Relaxed structures from a DFT study of the reaction B2H6(g) → BH3* + BH3(g) (dissociative adsorption) at two bonded surface atoms (bare Si and bare Si) on otherwise H-covered Si(110)

They can include metastable forms and reference structures, such as a clean host or a free molecule. Learned potentials proposed many of the starting structures, and made any amorphous part.

A slab (B2H28Si60), relaxed in r2SCAN+rVV10 with the first 24 atoms held:
90
Lattice="11.5311 0 0 0 10.8716 0 0 0 25" pbc="T T F"
H 0 0.499 6
H 3.844 0.499 6
H 7.687 0.499 6
H 1.922 3.578 6
H 5.766 3.578 6
H 9.609 3.578 6
H 0 5.934 6
H 3.844 5.934 6
H 7.687 5.934 6
H 1.922 9.014 6
H 5.766 9.014 6
H 9.609 9.014 6
Si 0 1.359 7.217
Si 3.844 1.359 7.217
Si 7.687 1.359 7.217
Si 1.922 2.718 7.217
Si 5.766 2.718 7.217
Si 9.609 2.718 7.217
Si 0 6.795 7.217
Si 3.844 6.795 7.217
Si 7.687 6.795 7.217
Si 1.922 8.154 7.217
Si 5.766 8.154 7.217
Si 9.609 8.154 7.217
Si 0 -0.001 9.13
Si 3.842 0.004 9.137
Si 1.923 4.073 9.13
Si 5.765 4.082 9.126
Si 9.613 4.08 9.129
Si 0.006 5.436 9.132
Si 3.84 5.436 9.13
Si 7.689 5.435 9.131
Si 1.922 9.516 9.13
Si 5.761 9.514 9.129
Si 9.609 9.513 9.129
Si 7.685 10.868 9.125
Si 7.688 1.358 11.04
Si 1.927 2.715 11.048
Si 5.756 2.708 11.037
Si 9.613 2.713 11.042
Si 3.836 6.802 11.043
Si 7.681 6.798 11.049
Si 9.613 8.144 11.041
Si 5.758 8.157 11.05
Si 3.84 1.342 11.076
Si 0.005 1.355 11.05
Si 0.008 6.796 11.052
Si 1.925 8.173 11.06
Si 5.745 4.114 12.945
Si 7.699 10.834 12.931
Si 0.009 0.001 12.975
Si 1.914 4.055 12.977
Si 9.609 4.074 12.957
Si 0.004 5.429 12.967
Si 3.811 5.446 12.962
Si 7.694 5.434 12.968
Si 1.951 9.538 12.986
Si 5.753 9.516 12.968
Si 9.632 9.498 12.959
Si 3.871 0.058 13.056
Si 5.593 2.42 14.549
Si 7.667 1.351 14.822
Si 0.004 1.382 14.877
Si 1.982 2.661 14.865
Si 9.591 2.706 14.862
Si 0.007 6.798 14.876
Si 3.843 6.812 14.875
Si 7.688 6.804 14.873
Si 5.769 8.149 14.878
Si 9.616 8.139 14.876
Si 1.921 8.155 14.887
Si 3.779 1.141 15.19
H 5.834 3.671 15.996
H 7.586 0.502 16.051
H 11.512 0.501 16.087
H 1.91 3.565 16.058
H 9.556 3.578 16.076
H 0.009 5.929 16.093
H 3.852 5.93 16.085
H 7.688 5.926 16.088
H 1.91 9.005 16.116
H 5.78 9.006 16.102
H 9.608 9.018 16.086
B 5.394 3.412 17.119
H 4.243 3.582 17.327
H 5.797 2.241 17.52
H 7.714 2.854 17.949
H 6.129 4.147 17.932
B 6.588 2.97 18.303
H 6.234 2.777 19.419

A slab (B2H28Si60), relaxed in r2SCAN+rVV10 with the first 24 atoms held:
90
Lattice="11.5311 0 0 0 10.8716 0 0 0 25" pbc="T T F"
H 0 0.499 6
H 3.844 0.499 6
H 7.687 0.499 6
H 1.922 3.578 6
H 5.766 3.578 6
H 9.609 3.578 6
H 0 5.934 6
H 3.844 5.934 6
H 7.687 5.934 6
H 1.922 9.014 6
H 5.766 9.014 6
H 9.609 9.014 6
Si 0 1.359 7.217
Si 3.844 1.359 7.217
Si 7.687 1.359 7.217
Si 1.922 2.718 7.217
Si 5.766 2.718 7.217
Si 9.609 2.718 7.217
Si 0 6.795 7.217
Si 3.844 6.795 7.217
Si 7.687 6.795 7.217
Si 1.922 8.154 7.217
Si 5.766 8.154 7.217
Si 9.609 8.154 7.217
Si -0.001 0 9.13
Si 3.842 0.003 9.137
Si 1.923 4.072 9.13
Si 5.765 4.082 9.128
Si 9.613 4.08 9.13
Si 0.007 5.436 9.132
Si 3.839 5.435 9.128
Si 7.689 5.435 9.131
Si 1.921 9.516 9.13
Si 5.761 9.514 9.129
Si 9.609 9.512 9.13
Si 7.685 10.868 9.123
Si 7.689 1.358 11.037
Si 1.927 2.715 11.05
Si 5.756 2.706 11.041
Si 9.612 2.714 11.044
Si 3.835 6.803 11.039
Si 9.613 8.144 11.042
Si 5.758 8.154 11.048
Si 3.84 1.343 11.075
Si 0.004 1.356 11.05
Si 0.008 6.796 11.053
Si 7.681 6.796 11.05
Si 1.924 8.174 11.06
Si 7.7 10.832 12.925
Si 0.009 0.005 12.977
Si 1.914 4.056 12.979
Si 5.742 4.113 12.955
Si 9.607 4.074 12.961
Si 0.003 5.429 12.969
Si 3.81 5.448 12.956
Si 7.692 5.433 12.971
Si 1.95 9.54 12.986
Si 5.757 9.512 12.967
Si 9.634 9.498 12.96
Si 3.876 0.054 13.051
Si 5.586 2.402 14.539
Si 7.661 1.344 14.82
Si 0.003 1.386 14.881
Si 1.986 2.659 14.865
Si 9.583 2.703 14.866
Si 0.007 6.799 14.877
Si 3.841 6.814 14.866
Si 7.688 6.804 14.876
Si 5.769 8.148 14.879
Si 9.616 8.139 14.877
Si 1.92 8.157 14.886
Si 3.777 1.13 15.189
H 7.588 0.483 16.038
H 11.515 0.502 16.088
H 1.937 3.556 16.066
H 9.537 3.568 16.086
H 5.688 3.776 16.107
H 0.01 5.928 16.093
H 3.845 5.922 16.065
H 7.689 5.925 16.09
H 1.91 9.005 16.115
H 5.776 9.008 16.1
H 9.609 9.019 16.087
B 5.766 3.377 17.261
H 6.629 2.628 17.572
H 4.591 2.936 17.618
H 5.794 4.457 18.007
H 3.776 4.746 18.102
B 4.629 3.99 18.427
H 4.755 3.597 19.54

A slab (B2H28Si60), relaxed in r2SCAN+rVV10 with the first 24 atoms held:
90
Lattice="11.5311 0 0 0 10.8716 0 0 0 25" pbc="T T F"
H 0 0.499 6
H 3.844 0.499 6
H 7.687 0.499 6
H 1.922 3.578 6
H 5.766 3.578 6
H 9.609 3.578 6
H 0 5.934 6
H 3.844 5.934 6
H 7.687 5.934 6
H 1.922 9.014 6
H 5.766 9.014 6
H 9.609 9.014 6
Si 0 1.359 7.217
Si 3.844 1.359 7.217
Si 7.687 1.359 7.217
Si 1.922 2.718 7.217
Si 5.766 2.718 7.217
Si 9.609 2.718 7.217
Si 0 6.795 7.217
Si 3.844 6.795 7.217
Si 7.687 6.795 7.217
Si 1.922 8.154 7.217
Si 5.766 8.154 7.217
Si 9.609 8.154 7.217
Si 0 -0.001 9.13
Si 3.842 0.004 9.137
Si 1.923 4.073 9.13
Si 5.765 4.083 9.126
Si 9.613 4.08 9.129
Si 0.007 5.437 9.132
Si 3.84 5.436 9.13
Si 7.689 5.435 9.131
Si 1.922 9.516 9.13
Si 5.761 9.514 9.129
Si 9.609 9.513 9.129
Si 7.685 10.868 9.125
Si 7.689 1.358 11.04
Si 1.928 2.715 11.048
Si 5.757 2.707 11.037
Si 9.613 2.713 11.042
Si 3.836 6.803 11.043
Si 7.682 6.798 11.048
Si 9.614 8.145 11.041
Si 5.758 8.157 11.049
Si 3.84 1.342 11.076
Si 0.005 1.355 11.05
Si 0.009 6.797 11.052
Si 1.925 8.173 11.06
Si 5.746 4.114 12.946
Si 7.7 10.834 12.932
Si 0.009 0.002 12.976
Si 1.914 4.055 12.977
Si 9.609 4.074 12.957
Si 0.004 5.43 12.967
Si 3.812 5.446 12.962
Si 7.694 5.435 12.968
Si 1.951 9.538 12.986
Si 5.754 9.516 12.968
Si 9.632 9.498 12.959
Si 3.871 0.057 13.056
Si 5.594 2.418 14.547
Si 7.668 1.35 14.823
Si 0.004 1.383 14.878
Si 1.982 2.663 14.865
Si 9.591 2.707 14.863
Si 0.008 6.798 14.876
Si 3.843 6.812 14.875
Si 7.689 6.805 14.873
Si 5.769 8.149 14.878
Si 9.617 8.14 14.876
Si 1.921 8.155 14.887
Si 3.778 1.142 15.189
H 5.847 3.664 16.008
H 7.587 0.501 16.052
H 11.512 0.503 16.087
H 1.912 3.566 16.058
H 9.556 3.579 16.077
H 0.01 5.929 16.093
H 3.852 5.929 16.084
H 7.687 5.927 16.087
H 1.911 9.005 16.116
H 5.779 9.006 16.102
H 9.608 9.018 16.086
B 5.417 3.427 17.138
H 4.272 3.629 17.359
H 5.788 2.245 17.538
H 7.73 2.8 17.936
H 6.182 4.143 17.938
B 6.614 2.952 18.306
H 6.273 2.775 19.429

A slab (BH25Si60), relaxed in r2SCAN+rVV10 with the first 24 atoms held:
86
Lattice="11.5311 0 0 0 10.8716 0 0 0 25" pbc="T T F"
H 0 0.499 6
H 3.844 0.499 6
H 7.687 0.499 6
H 1.922 3.578 6
H 5.766 3.578 6
H 9.609 3.578 6
H 0 5.934 6
H 3.844 5.934 6
H 7.687 5.934 6
H 1.922 9.014 6
H 5.766 9.014 6
H 9.609 9.014 6
Si 0 1.359 7.217
Si 3.844 1.359 7.217
Si 7.687 1.359 7.217
Si 1.922 2.718 7.217
Si 5.766 2.718 7.217
Si 9.609 2.718 7.217
Si 0 6.795 7.217
Si 3.844 6.795 7.217
Si 7.687 6.795 7.217
Si 1.922 8.154 7.217
Si 5.766 8.154 7.217
Si 9.609 8.154 7.217
Si 0 0.002 9.127
Si 7.681 0.004 9.123
Si 1.928 4.069 9.126
Si 5.763 4.069 9.145
Si 9.61 4.077 9.127
Si 0.005 5.425 9.122
Si 3.845 5.431 9.128
Si 7.685 5.43 9.13
Si 1.925 9.52 9.129
Si 5.76 9.518 9.128
Si 9.607 9.523 9.121
Si 3.845 0.013 9.15
Si 0.003 1.357 11.047
Si 7.685 1.362 11.038
Si 1.927 2.712 11.044
Si 9.61 2.716 11.043
Si 3.839 6.801 11.037
Si 7.689 6.804 11.036
Si 11.529 6.796 11.026
Si 9.616 8.149 11.022
Si 1.917 8.156 11.042
Si 5.761 8.152 11.039
Si 3.846 1.343 11.108
Si 5.76 2.724 11.091
Si 1.893 4.103 12.932
Si 11.512 5.456 12.95
Si 9.64 9.485 12.945
Si 7.72 10.82 12.91
Si 9.6 4.084 12.956
Si 5.757 4.161 12.989
Si 3.809 5.466 12.968
Si 7.701 5.471 12.97
Si 1.926 9.493 12.975
Si 5.785 9.485 12.972
Si 3.861 10.828 13.037
Si 0.012 10.867 12.964
Si 5.721 2.534 14.661
Si 7.703 1.304 14.796
Si 1.905 2.746 14.821
Si 3.758 1.333 14.93
Si 11.526 1.386 14.858
Si 9.584 2.702 14.852
Si 3.838 6.811 14.892
Si 7.702 6.811 14.895
Si 11.527 6.793 14.881
Si 1.91 8.142 14.896
Si 5.773 8.139 14.894
Si 9.62 8.153 14.881
H 7.668 0.451 16.018
H 1.899 3.615 16.036
H 0.015 0.528 16.082
H 9.543 3.553 16.08
H 3.851 5.907 16.083
H 7.711 5.909 16.088
H 11.514 5.9 16.079
H 1.898 9.031 16.098
H 5.766 9.033 16.092
H 9.632 9.051 16.076
H 5.604 3.012 16.204
B 4.777 1.912 16.613
H 5.581 1.215 17.15
H 4.034 2.603 17.249

A slab (BH25Si60), relaxed in r2SCAN+rVV10 with the first 24 atoms held:
86
Lattice="11.5311 0 0 0 10.8716 0 0 0 25" pbc="T T F"
H 0 0.499 6
H 3.844 0.499 6
H 7.687 0.499 6
H 1.922 3.578 6
H 5.766 3.578 6
H 9.609 3.578 6
H 0 5.934 6
H 3.844 5.934 6
H 7.687 5.934 6
H 1.922 9.014 6
H 5.766 9.014 6
H 9.609 9.014 6
Si 0 1.359 7.217
Si 3.844 1.359 7.217
Si 7.687 1.359 7.217
Si 1.922 2.718 7.217
Si 5.766 2.718 7.217
Si 9.609 2.718 7.217
Si 0 6.795 7.217
Si 3.844 6.795 7.217
Si 7.687 6.795 7.217
Si 1.922 8.154 7.217
Si 5.766 8.154 7.217
Si 9.609 8.154 7.217
Si 7.686 0.004 9.131
Si 1.925 4.084 9.122
Si 5.767 4.077 9.136
Si 9.609 4.079 9.129
Si -0.001 5.436 9.129
Si 3.848 5.438 9.132
Si 7.688 5.435 9.132
Si 1.919 9.512 9.129
Si 5.771 9.51 9.132
Si 9.602 9.509 9.133
Si 3.845 10.86 9.12
Si 11.527 10.87 9.13
Si 3.852 1.378 11.02
Si 7.686 1.365 11.049
Si 11.528 1.372 11.038
Si 1.921 2.726 11.039
Si 11.529 6.8 11.044
Si 5.774 8.147 11.049
Si 1.926 8.15 11.046
Si 5.771 2.733 11.073
Si 9.605 2.729 11.053
Si 3.851 6.792 11.056
Si 7.681 6.77 11.068
Si 9.601 8.149 11.055
Si 1.914 4.115 12.935
Si 3.863 10.826 12.926
Si 0.004 0.017 12.952
Si 7.697 0.022 12.972
Si 5.727 4.028 13.046
Si 9.602 4.076 12.984
Si 3.849 5.447 12.989
Si 7.665 5.417 13.011
Si 11.509 5.456 12.972
Si 1.907 9.517 12.958
Si 5.803 9.498 12.971
Si 9.614 9.529 12.959
Si 3.968 1.665 14.479
Si 0.02 1.37 14.869
Si 7.678 1.382 14.883
Si 1.936 2.732 14.853
Si 9.62 2.705 14.893
Si 0.003 6.828 14.88
Si 3.841 6.815 14.901
Si 7.708 6.818 14.901
Si 5.772 8.145 14.896
Si 1.929 8.165 14.873
Si 9.616 8.174 14.868
Si 5.827 2.822 15.162
H 0.055 0.499 16.081
H 7.731 0.484 16.076
H 2.026 3.6 16.059
H 9.634 3.584 16.1
H 0.003 5.952 16.09
H 3.808 5.952 16.113
H 7.774 5.977 16.126
H 9.618 9.049 16.079
H 1.924 9.064 16.068
H 5.76 9.057 16.082
B 5.567 3.727 16.957
H 6.21 4.745 16.979
H 4.374 3.874 17.085
H 6.027 2.834 17.642

A slab (BH25Si60), relaxed in r2SCAN+rVV10 with the first 24 atoms held:
86
Lattice="11.5311 0 0 0 10.8716 0 0 0 25" pbc="T T F"
H 0 0.499 6
H 3.844 0.499 6
H 7.687 0.499 6
H 1.922 3.578 6
H 5.766 3.578 6
H 9.609 3.578 6
H 0 5.934 6
H 3.844 5.934 6
H 7.687 5.934 6
H 1.922 9.014 6
H 5.766 9.014 6
H 9.609 9.014 6
Si 0 1.359 7.217
Si 3.844 1.359 7.217
Si 7.687 1.359 7.217
Si 1.922 2.718 7.217
Si 5.766 2.718 7.217
Si 9.609 2.718 7.217
Si 0 6.795 7.217
Si 3.844 6.795 7.217
Si 7.687 6.795 7.217
Si 1.922 8.154 7.217
Si 5.766 8.154 7.217
Si 9.609 8.154 7.217
Si 3.842 0 9.136
Si 1.923 4.072 9.131
Si 5.765 4.088 9.119
Si 9.614 4.079 9.13
Si 0.007 5.44 9.133
Si 3.838 5.439 9.132
Si 7.691 5.437 9.129
Si 1.921 9.513 9.132
Si 5.761 9.511 9.132
Si 9.61 9.512 9.13
Si 0 10.869 9.129
Si 7.684 10.864 9.122
Si 7.688 1.351 11.039
Si 1.923 2.712 11.049
Si 5.757 2.7 11.019
Si 9.612 2.705 11.038
Si 3.835 6.801 11.049
Si 7.682 6.798 11.046
Si 9.611 8.148 11.045
Si 0.004 1.348 11.052
Si 3.838 1.344 11.073
Si 0.008 6.8 11.056
Si 1.929 8.179 11.068
Si 5.758 8.157 11.056
Si 5.746 4.12 12.926
Si 7.695 10.834 12.935
Si 0.007 0.001 12.984
Si 3.883 0.049 13.046
Si 1.912 4.055 12.973
Si 9.605 4.06 12.952
Si 7.701 5.431 12.959
Si 11.526 5.419 12.96
Si 3.806 5.45 12.971
Si 1.944 9.533 13.011
Si 5.76 9.502 12.989
Si 9.631 9.493 12.972
Si 5.64 2.411 14.481
Si 7.673 1.345 14.853
Si 11.52 1.372 14.893
Si 1.931 2.694 14.884
Si 9.589 2.707 14.869
Si 3.837 6.804 14.896
Si 7.68 6.784 14.873
Si 11.524 6.775 14.868
Si 1.901 8.131 14.901
Si 5.768 8.134 14.901
Si 9.606 8.121 14.88
Si 3.78 1.253 15.164
H 7.586 0.476 16.059
H 11.506 0.492 16.1
H 1.878 3.593 16.077
H 9.553 3.578 16.081
H 3.849 5.893 16.082
H 7.685 5.885 16.068
H 11.522 5.9 16.079
H 1.835 8.972 16.126
H 5.802 8.997 16.113
H 9.606 8.997 16.09
B 4.041 0.348 16.958
H 3.411 10.194 16.979
H 5.235 0.215 17.091
H 3.568 1.236 17.642

A slab (BH25Si60), relaxed in r2SCAN+rVV10 with the first 24 atoms held:
86
Lattice="11.5311 0 0 0 10.8716 0 0 0 25" pbc="T T F"
H 0 0.499 6
H 3.844 0.499 6
H 7.687 0.499 6
H 1.922 3.578 6
H 5.766 3.578 6
H 9.609 3.578 6
H 0 5.934 6
H 3.844 5.934 6
H 7.687 5.934 6
H 1.922 9.014 6
H 5.766 9.014 6
H 9.609 9.014 6
Si 0 1.359 7.217
Si 3.844 1.359 7.217
Si 7.687 1.359 7.217
Si 1.922 2.718 7.217
Si 5.766 2.718 7.217
Si 9.609 2.718 7.217
Si 0 6.795 7.217
Si 3.844 6.795 7.217
Si 7.687 6.795 7.217
Si 1.922 8.154 7.217
Si 5.766 8.154 7.217
Si 9.609 8.154 7.217
Si -0.001 0 9.127
Si 3.846 0.008 9.145
Si 7.681 0.007 9.126
Si 1.929 4.073 9.123
Si 9.609 4.075 9.127
Si 0.002 5.425 9.121
Si 3.849 5.43 9.128
Si 7.684 5.428 9.129
Si 1.924 9.519 9.13
Si 5.765 9.517 9.128
Si 9.604 9.523 9.123
Si 5.764 4.064 9.15
Si -0.001 1.36 11.044
Si 7.682 1.365 11.045
Si 1.924 2.715 11.038
Si 9.606 2.719 11.047
Si 3.848 6.796 11.039
Si 7.692 6.793 11.042
Si 11.524 6.799 11.022
Si 1.92 8.145 11.037
Si 5.77 8.148 11.037
Si 9.611 8.152 11.026
Si 3.849 1.353 11.091
Si 5.763 2.734 11.108
Si 1.89 4.128 12.91
Si 11.5 5.464 12.946
Si 7.716 10.846 12.932
Si 5.748 4.12 13.037
Si 9.597 4.081 12.965
Si 3.824 5.463 12.972
Si 7.683 5.456 12.976
Si 1.908 9.478 12.97
Si 5.799 9.482 12.968
Si 9.628 9.493 12.95
Si 3.852 10.789 12.989
Si 0.009 10.864 12.956
Si 3.888 1.541 14.665
Si 7.703 1.331 14.821
Si 1.906 2.772 14.797
Si 0.025 1.374 14.853
Si 5.851 2.745 14.93
Si 9.615 2.691 14.859
Si 3.836 6.809 14.895
Si 7.698 6.806 14.897
Si 11.52 6.795 14.882
Si 1.907 8.137 14.896
Si 5.77 8.137 14.892
Si 9.613 8.155 14.882
H 7.709 0.463 16.037
H 1.94 3.626 16.019
H 0.066 0.523 16.081
H 9.594 3.549 16.083
H 3.843 5.914 16.092
H 7.711 5.917 16.099
H 11.508 5.897 16.077
H 1.898 9.039 16.089
H 5.758 9.041 16.084
H 9.626 9.048 16.08
H 4.005 1.061 16.204
B 4.835 2.169 16.615
H 4.026 2.864 17.149
H 5.575 1.478 17.253

A slab (BH25Si60), relaxed in r2SCAN+rVV10 with the first 24 atoms held:
86
Lattice="11.5311 0 0 0 10.8716 0 0 0 25" pbc="T T F"
H 0 0.499 6
H 3.844 0.499 6
H 7.687 0.499 6
H 1.922 3.578 6
H 5.766 3.578 6
H 9.609 3.578 6
H 0 5.934 6
H 3.844 5.934 6
H 7.687 5.934 6
H 1.922 9.014 6
H 5.766 9.014 6
H 9.609 9.014 6
Si 0 1.359 7.217
Si 3.844 1.359 7.217
Si 7.687 1.359 7.217
Si 1.922 2.718 7.217
Si 5.766 2.718 7.217
Si 9.609 2.718 7.217
Si 0 6.795 7.217
Si 3.844 6.795 7.217
Si 7.687 6.795 7.217
Si 1.922 8.154 7.217
Si 5.766 8.154 7.217
Si 9.609 8.154 7.217
Si 0.001 0.002 9.127
Si 7.681 0.003 9.123
Si 1.928 4.07 9.126
Si 5.763 4.069 9.145
Si 9.61 4.077 9.127
Si 0.005 5.426 9.123
Si 3.845 5.431 9.128
Si 7.685 5.43 9.13
Si 1.925 9.52 9.129
Si 5.76 9.518 9.128
Si 9.607 9.523 9.121
Si 3.845 0.013 9.15
Si 0.003 1.357 11.047
Si 7.686 1.362 11.039
Si 1.927 2.712 11.045
Si 9.61 2.716 11.044
Si 3.839 6.801 11.037
Si 7.689 6.804 11.036
Si 11.529 6.796 11.027
Si 9.617 8.149 11.022
Si 1.917 8.156 11.042
Si 5.761 8.152 11.039
Si 3.846 1.343 11.108
Si 5.76 2.724 11.091
Si 1.894 4.103 12.932
Si 9.64 9.485 12.946
Si 7.72 10.821 12.911
Si 9.6 4.084 12.956
Si 5.758 4.161 12.988
Si 3.81 5.467 12.968
Si 7.702 5.471 12.97
Si 11.513 5.456 12.95
Si 1.926 9.492 12.976
Si 5.785 9.485 12.972
Si 3.86 10.827 13.036
Si 0.012 10.867 12.965
Si 5.723 2.538 14.665
Si 7.704 1.305 14.797
Si 1.907 2.746 14.822
Si 3.761 1.333 14.928
Si 11.527 1.386 14.859
Si 9.586 2.703 14.853
Si 3.839 6.812 14.892
Si 7.702 6.811 14.896
Si 11.527 6.794 14.882
Si 1.911 8.142 14.897
Si 5.774 8.139 14.895
Si 9.621 8.153 14.882
H 7.669 0.452 16.02
H 1.902 3.614 16.037
H 0.017 0.528 16.083
H 9.545 3.554 16.081
H 3.852 5.907 16.083
H 7.711 5.909 16.088
H 11.514 5.9 16.08
H 1.899 9.032 16.098
H 5.766 9.034 16.092
H 9.632 9.051 16.077
H 5.606 3.015 16.205
B 4.772 1.905 16.616
H 5.581 1.21 17.15
H 4.032 2.597 17.254

A slab (BH25Si60), relaxed in r2SCAN+rVV10 with the first 24 atoms held:
86
Lattice="11.5311 0 0 0 10.8716 0 0 0 25" pbc="T T F"
H 0 0.499 6
H 3.844 0.499 6
H 7.687 0.499 6
H 1.922 3.578 6
H 5.766 3.578 6
H 9.609 3.578 6
H 0 5.934 6
H 3.844 5.934 6
H 7.687 5.934 6
H 1.922 9.014 6
H 5.766 9.014 6
H 9.609 9.014 6
Si 0 1.359 7.217
Si 3.844 1.359 7.217
Si 7.687 1.359 7.217
Si 1.922 2.718 7.217
Si 5.766 2.718 7.217
Si 9.609 2.718 7.217
Si 0 6.795 7.217
Si 3.844 6.795 7.217
Si 7.687 6.795 7.217
Si 1.922 8.154 7.217
Si 5.766 8.154 7.217
Si 9.609 8.154 7.217
Si 0.001 0.002 9.127
Si 7.681 0.004 9.123
Si 1.928 4.069 9.126
Si 5.763 4.069 9.145
Si 9.61 4.077 9.127
Si 0.006 5.426 9.123
Si 3.845 5.431 9.128
Si 7.685 5.43 9.13
Si 1.925 9.52 9.129
Si 5.76 9.518 9.128
Si 9.607 9.523 9.121
Si 3.845 0.013 9.15
Si 0.003 1.357 11.047
Si 7.686 1.362 11.039
Si 1.927 2.712 11.045
Si 9.611 2.716 11.044
Si 3.839 6.801 11.037
Si 7.689 6.804 11.037
Si 11.529 6.796 11.027
Si 9.617 8.149 11.022
Si 1.918 8.156 11.042
Si 5.761 8.152 11.04
Si 3.846 1.343 11.109
Si 5.76 2.724 11.091
Si 1.894 4.103 12.933
Si 9.641 9.485 12.946
Si 7.721 10.821 12.911
Si 9.601 4.084 12.957
Si 5.758 4.161 12.989
Si 3.81 5.467 12.969
Si 7.702 5.471 12.971
Si 11.513 5.456 12.951
Si 1.927 9.493 12.976
Si 5.786 9.485 12.973
Si 3.862 10.829 13.038
Si 0.013 10.867 12.965
Si 5.722 2.534 14.661
Si 7.704 1.305 14.797
Si 1.906 2.747 14.822
Si 3.759 1.332 14.932
Si 11.527 1.386 14.859
Si 9.585 2.703 14.853
Si 3.839 6.812 14.893
Si 7.702 6.811 14.896
Si 11.527 6.794 14.882
Si 1.911 8.142 14.898
Si 5.774 8.139 14.895
Si 9.621 8.154 14.882
H 7.669 0.451 16.019
H 1.9 3.615 16.037
H 0.016 0.528 16.083
H 9.544 3.554 16.081
H 3.852 5.907 16.084
H 7.712 5.909 16.089
H 11.514 5.9 16.08
H 1.899 9.032 16.099
H 5.767 9.033 16.093
H 9.632 9.052 16.077
H 5.606 3.014 16.204
B 4.779 1.913 16.614
H 5.584 1.217 17.15
H 4.036 2.603 17.25
